Relaxed structures: Fm-3m Na2Se(111) on P63/mmc GaS(0001)

4 cells of Na2Se(111) on 7 of GaS(0001), with [1-10] along [5-4-10]; the film is strained by −0.6% and −0.6% in the plane and +0.5% along its normal. The learned potential PET-MAD placed the film on the substrate, for up to three pairs of terminations. DFT then relaxed up to 6 Å on each side of the interface, with the rest of the substrate held and the rest of the film rigid, and the same atoms of each slab alone.

The interface (42 Ga, 40 Na, 42 S and 20 Se atoms), relaxed in r2SCAN+rVV10:
144
Lattice="-1.7892 9.2969 0 -7.1568 -6.198 0 0 0 53.76" pbc="T T F"
S -7.157 -4.129 6.653
S -5.368 -1.03 6.653
S -1.789 -1.03 6.653
S -7.157 2.069 6.653
S -3.578 2.069 6.653
S -5.367 5.168 6.653
S -1.789 5.168 6.653
Ga -7.157 -2.063 7.734
Ga -3.579 -2.063 7.734
Ga -5.368 1.036 7.734
Ga -1.789 1.036 7.734
Ga -7.157 4.135 7.734
Ga -3.579 4.135 7.734
Ga -1.789 7.234 7.734
Ga -7.155 -2.067 10.179
Ga -3.576 -2.066 10.179
Ga -5.366 1.032 10.179
Ga -1.787 1.032 10.179
Ga -7.155 4.131 10.179
Ga -3.576 4.131 10.179
Ga -1.787 7.23 10.179
S -7.157 -4.132 11.256
S -5.368 -1.033 11.256
S -1.789 -1.033 11.256
S -7.157 2.066 11.256
S -3.578 2.066 11.256
S -5.368 5.165 11.256
S -1.789 5.165 11.256
S -7.157 -2.066 14.407
S -3.578 -2.066 14.407
S -5.368 1.033 14.407
S -1.789 1.033 14.407
S -7.157 4.132 14.407
S -3.578 4.132 14.407
S -1.789 7.231 14.407
Ga -7.157 -4.132 15.48
Ga -5.368 -1.033 15.48
Ga -1.789 -1.033 15.48
Ga -7.157 2.066 15.48
Ga -3.578 2.066 15.48
Ga -5.368 5.165 15.48
Ga -1.789 5.165 15.48
Ga -7.157 -4.132 17.918
Ga -5.368 -1.033 17.918
Ga -1.789 -1.033 17.918
Ga -7.157 2.066 17.918
Ga -3.578 2.066 17.918
Ga -5.368 5.165 17.918
Ga -1.789 5.165 17.918
S -7.157 -2.066 18.991
S -3.578 -2.066 18.991
S -5.368 1.033 18.991
S -1.789 1.033 18.991
S -7.157 4.132 18.991
S -3.578 4.132 18.991
S -1.789 7.231 18.991
S -7.157 -4.132 22.142
S -5.368 -1.033 22.142
S -1.789 -1.033 22.142
S -7.157 2.066 22.142
S -3.578 2.066 22.142
S -5.368 5.165 22.142
S -1.789 5.165 22.142
Ga -7.157 -2.068 23.221
Ga -3.577 -2.064 23.211
Ga -5.365 1.03 23.213
Ga -1.793 1.032 23.213
Ga -7.158 4.132 23.21
Ga -3.579 4.135 23.216
Ga -1.788 7.233 23.216
Ga -3.573 -2.065 25.646
Ga -5.36 1.034 25.647
Ga -7.153 4.127 25.64
Ga -7.148 -2.075 25.668
Ga -1.798 1.025 25.651
Ga -3.595 4.133 25.655
Ga -1.786 7.247 25.656
S -7.16 -4.152 26.728
S -5.36 -1.036 26.736
S -1.787 -1.034 26.746
S -7.14 2.067 26.727
S -3.582 2.075 26.738
S -5.381 5.17 26.73
S -1.79 5.169 26.713
Na -4.416 -2.14 29.584
Na -0.828 0.965 29.589
Na -5.308 2.506 29.581
Na -1.728 5.606 29.647
Se -7.091 -2.653 30.498
Se -3.517 0.44 30.478
Se -7.996 1.998 30.503
Se -4.41 5.087 30.5
Na -6.194 -0.07 31.514
Na -2.623 3.017 31.513
Na -7.094 4.577 31.518
Na -3.525 7.679 31.513
Na -7.096 -2.655 33.438
Na -3.518 0.442 33.435
Na -7.993 1.993 33.44
Na -4.411 5.091 33.44
Se -6.202 -0.073 34.439
Se -2.623 3.026 34.439
Se -7.096 4.575 34.439
Se -3.518 7.674 34.439
Na -4.412 -2.139 35.418
Na -0.834 0.96 35.418
Na -5.307 2.509 35.418
Na -1.729 5.608 35.418
Na -6.202 -0.073 37.369
Na -2.623 3.026 37.369
Na -7.096 4.575 37.369
Na -3.518 7.674 37.369
Se -4.412 -2.139 38.348
Se -0.834 0.96 38.348
Se -5.307 2.509 38.348
Se -1.729 5.608 38.348
Na -7.096 -2.656 39.327
Na -3.518 0.443 39.327
Na -7.991 1.993 39.327
Na -4.412 5.092 39.327
Na -4.412 -2.139 41.277
Na -0.834 0.96 41.277
Na -5.307 2.509 41.277
Na -1.728 5.608 41.277
Se -7.096 -2.655 42.257
Se -3.518 0.443 42.257
Se -7.991 1.993 42.257
Se -4.412 5.092 42.257
Na -6.207 -0.076 43.238
Na -2.629 3.023 43.238
Na -7.102 4.573 43.238
Na -3.523 7.672 43.238
Na -7.087 -2.65 45.164
Na -3.508 0.449 45.164
Na -7.981 1.999 45.164
Na -4.403 5.098 45.164
Se -6.196 -0.072 46.193
Se -2.618 3.027 46.193
Se -7.09 4.576 46.193
Se -3.512 7.675 46.193
Na -4.41 -2.138 47.078
Na -0.831 0.961 47.078
Na -5.304 2.511 47.078
Na -1.726 5.61 47.078

The strained slab of Fm-3m Na2Se(111) alone (40 Na and 20 Se atoms), relaxed in r2SCAN+rVV10:
60
Lattice="-1.7892 9.2969 0 -7.1568 -6.198 0 0 0 30.72" pbc="T T F"
Na -4.408 -2.142 6.639
Na -0.832 0.954 6.635
Na -5.307 2.509 6.638
Na -1.727 5.599 6.638
Se -7.095 -2.659 7.518
Se -3.514 0.441 7.516
Se -7.991 1.989 7.522
Se -4.411 5.09 7.522
Na -6.2 -0.078 8.538
Na -2.623 3.02 8.543
Na -7.097 4.574 8.541
Na -3.509 7.677 8.539
Na -7.099 -2.653 10.456
Na -3.519 0.443 10.458
Na -7.993 1.99 10.466
Na -4.416 5.091 10.46
Se -6.203 -0.075 11.446
Se -2.624 3.024 11.446
Se -7.097 4.573 11.446
Se -3.519 7.672 11.446
Na -4.413 -2.141 12.425
Na -0.835 0.958 12.425
Na -5.308 2.507 12.425
Na -1.73 5.606 12.425
Na -6.202 -0.075 14.375
Na -2.624 3.024 14.375
Na -7.097 4.573 14.375
Na -3.519 7.672 14.375
Se -4.413 -2.141 15.354
Se -0.835 0.958 15.354
Se -5.308 2.507 15.354
Se -1.73 5.606 15.354
Na -7.097 -2.658 16.333
Na -3.519 0.441 16.333
Na -7.992 1.991 16.333
Na -4.413 5.09 16.333
Na -4.413 -2.141 18.284
Na -0.835 0.958 18.284
Na -5.308 2.507 18.284
Na -1.729 5.606 18.284
Se -7.097 -2.658 19.263
Se -3.519 0.441 19.263
Se -7.992 1.991 19.263
Se -4.413 5.09 19.263
Na -6.208 -0.078 20.245
Na -2.629 3.021 20.245
Na -7.102 4.571 20.245
Na -3.524 7.67 20.245
Na -7.088 -2.652 22.17
Na -3.509 0.447 22.17
Na -7.982 1.997 22.17
Na -4.404 5.096 22.17
Se -6.197 -0.074 23.199
Se -2.619 3.025 23.199
Se -7.091 4.574 23.199
Se -3.513 7.673 23.199
Na -4.41 -2.14 24.085
Na -0.832 0.959 24.085
Na -5.305 2.509 24.085
Na -1.727 5.608 24.085
